Relaxed point defects in ScNbNi6 (P63/mmc)

Each is one defect in a periodic cell, named by the atoms that it adds and removes. Nearby atoms may have rearranged, and its site needn't be the most stable one. Unless it was free, the lattice is the bulk crystal's, which may come from another functional.

One interstitial N atom (NNb6Ni36Sc6), relaxed in r2SCAN with the lattice free:
49
Lattice="0.0145 8.9931 -0.0223 -7.7956 4.484 0.0205 12.934 -22.483 8.4639" pbc="T T T"
Sc -0.013 -0.002 0.005
Ni -3.958 2.282 0.045
Ni -5.207 4.488 0.012
Ni -0.023 4.512 -0.008
Ni -6.497 6.707 0.011
Ni -3.909 6.698 0.012
Ni -1.296 6.738 -0.012
Ni -2.586 8.926 0.017
Ni -6.534 11.24 0.015
Sc -5.296 8.928 0.096
Ni 1.174 -3.687 2.145
Ni -0.01 -1.597 2.133
Nb -2.592 -1.497 2.109
Nb 2.587 -1.497 2.102
Ni -1.394 0.802 2.119
Ni 1.376 0.792 2.11
Ni -2.608 2.888 2.114
Ni 2.599 2.877 2.107
Nb -0.011 2.997 2.09
Ni -3.986 5.285 2.112
Ni -1.226 5.295 2.106
Ni -3.826 0.786 2.157
Sc 5.175 -8.986 4.223
Ni -1.324 -6.74 4.246
Ni 1.263 -6.731 4.214
Ni 3.948 -6.706 4.173
Ni -0.027 -4.501 4.229
Sc 2.581 -4.5 4.228
Ni 5.197 -4.48 4.211
Ni -1.295 -2.251 4.235
Ni 1.299 -2.248 4.245
Ni 3.885 -2.247 4.205
Sc -0.009 0 4.222
Ni 2.6 -0.01 4.195
Nb 2.684 -7.428 6.217
Ni 9.152 -14.368 6.347
Ni 6.348 -14.301 6.35
Nb 5.153 -11.98 6.344
Ni 7.688 -11.838 6.34
Ni 3.797 -9.829 6.331
Ni 6.527 -9.769 6.338
Ni 8.957 -9.753 6.31
Nb 7.774 -7.504 6.324
Ni 5.198 -7.4 6.343
Ni 3.97 -5.27 6.342
Ni 2.57 -11.926 6.36
N 9.079 -12.719 7.281
Ni 11.656 -20.22 8.458
Sc 10.328 -17.995 8.462
